Relaxed surfaces of Nb5Ta2B4C4 (Immm)

Miller indices refer to the conventional cell with roughly a = 3.2 Å, b = 3.1 Å, c = 32.3 Å. A slab's termination, or an adsorbate's site, needn't be the most stable one. Unless it was free, the lattice is the bulk crystal's, which may come from another functional.

A (001) slab (4 B, 4 C, 5 Nb and 2 Ta atoms), relaxed in RPBE:
15
Lattice="3.1602 0 0 0 3.2364 0 0 0 28.9017" pbc="T T F"
C 1.58 0 7.451
Nb 0 1.618 7.584
C 0 1.618 9.641
Ta 1.58 0 9.701
Nb 0 1.618 11.8
B 1.58 0 12.58
B 0 0 13.528
Nb 1.58 1.618 14.451
B 0 0 15.374
B 1.58 0 16.322
Nb 0 1.618 17.101
Ta 1.58 0 19.201
C 0 1.618 19.261
Nb 0 1.618 21.317
C 1.58 0 21.451

A (001) slab with H added as an adsorbate (16 B, 16 C, 1 H, 20 Nb and 8 Ta atoms), relaxed in RPBE with the first 32 atoms held:
61
Lattice="0 6.4727 0 -6.3204 -3.2364 0 0 0 28.9017" pbc="T T F"
C -4.74 0 6.201
C -1.58 0 6.201
C -4.74 3.236 6.201
C -1.58 3.236 6.201
Nb -3.16 -1.618 6.334
Nb -3.16 1.618 6.334
Nb 0 1.618 6.334
Nb 0 4.855 6.334
C -3.16 -1.618 8.391
C -3.16 1.618 8.391
C 0 1.618 8.391
C 0 4.855 8.391
Ta -4.74 0 8.451
Ta -1.58 0 8.451
Ta -4.74 3.236 8.451
Ta -1.58 3.236 8.451
Nb -3.16 -1.618 10.55
Nb -3.16 1.618 10.55
Nb 0 1.618 10.55
Nb 0 4.855 10.55
B -4.74 0 11.33
B -1.58 0 11.33
B -4.74 3.236 11.33
B -1.58 3.236 11.33
B -3.16 0 12.278
B 0 0 12.278
B -3.16 3.236 12.278
B 0 3.236 12.278
Nb -4.74 -1.618 13.201
Nb -4.74 1.618 13.201
Nb -1.58 1.618 13.201
Nb -1.58 4.855 13.201
B -3.16 0 14.131
B -3.16 3.236 14.131
B 0 3.24 14.124
B 0 6.469 14.124
B -4.74 -0.001 15.076
B -1.58 0.001 15.076
B -4.74 3.237 15.076
B -1.58 3.236 15.076
Nb 0 1.618 15.828
Nb -3.162 1.618 15.86
Nb -3.159 4.855 15.86
Nb 0 4.855 15.856
Ta -4.759 -0.018 17.979
Ta -1.561 0.018 17.979
C -3.166 1.618 18.028
C 0 1.618 17.993
Ta -1.561 3.219 17.979
Ta -4.759 3.254 17.979
C -3.155 4.855 18.028
C 0 4.855 18.036
Nb -3.164 1.618 20.088
Nb -3.156 4.855 20.088
Nb 0 4.855 20.105
C -4.733 0.008 20.2
C -1.587 -0.008 20.2
Nb 0 1.618 20.23
C -4.733 3.228 20.2
C -1.587 3.245 20.2
H 0 1.618 22.076

A (001) slab with H added as an adsorbate (16 B, 16 C, 1 H, 20 Nb and 8 Ta atoms), relaxed in RPBE with the first 32 atoms held:
61
Lattice="0 6.4727 0 -6.3204 -3.2364 0 0 0 28.9017" pbc="T T F"
C -4.74 0 6.201
C -1.58 0 6.201
C -4.74 3.236 6.201
C -1.58 3.236 6.201
Nb -3.16 -1.618 6.334
Nb -3.16 1.618 6.334
Nb 0 1.618 6.334
Nb 0 4.855 6.334
C -3.16 -1.618 8.391
C -3.16 1.618 8.391
C 0 1.618 8.391
C 0 4.855 8.391
Ta -4.74 0 8.451
Ta -1.58 0 8.451
Ta -4.74 3.236 8.451
Ta -1.58 3.236 8.451
Nb -3.16 -1.618 10.55
Nb -3.16 1.618 10.55
Nb 0 1.618 10.55
Nb 0 4.855 10.55
B -4.74 0 11.33
B -1.58 0 11.33
B -4.74 3.236 11.33
B -1.58 3.236 11.33
B -3.16 0 12.278
B 0 0 12.278
B -3.16 3.236 12.278
B 0 3.236 12.278
Nb -4.74 -1.618 13.201
Nb -4.74 1.618 13.201
Nb -1.58 1.618 13.201
Nb -1.58 4.855 13.201
B -6.319 -3.236 14.122
B -3.161 0 14.122
B -3.16 3.237 14.125
B 0 3.237 14.125
B -4.742 0 15.072
B -1.58 0.002 15.059
B -4.739 3.237 15.072
B -1.58 3.238 15.076
Nb -3.159 -1.614 15.854
Nb -3.156 1.617 15.854
Nb -0.004 1.617 15.854
Nb -0.001 4.858 15.854
Ta -4.737 0.003 17.938
Ta -4.744 3.24 17.938
Ta -1.58 3.237 17.938
Ta -1.58 -0.02 17.999
C -6.315 1.614 17.998
C -3.154 1.617 17.995
C -0.006 1.617 17.995
C -3.166 4.851 17.998
Nb -6.255 1.568 20.05
Nb -3.226 4.805 20.05
Nb -6.311 -1.563 20.053
Nb -3.17 1.673 20.053
C -4.741 0.013 20.216
C -4.74 3.25 20.216
C -1.58 3.257 20.213
C -1.58 0.074 20.3
H -1.58 -0.55 21.253
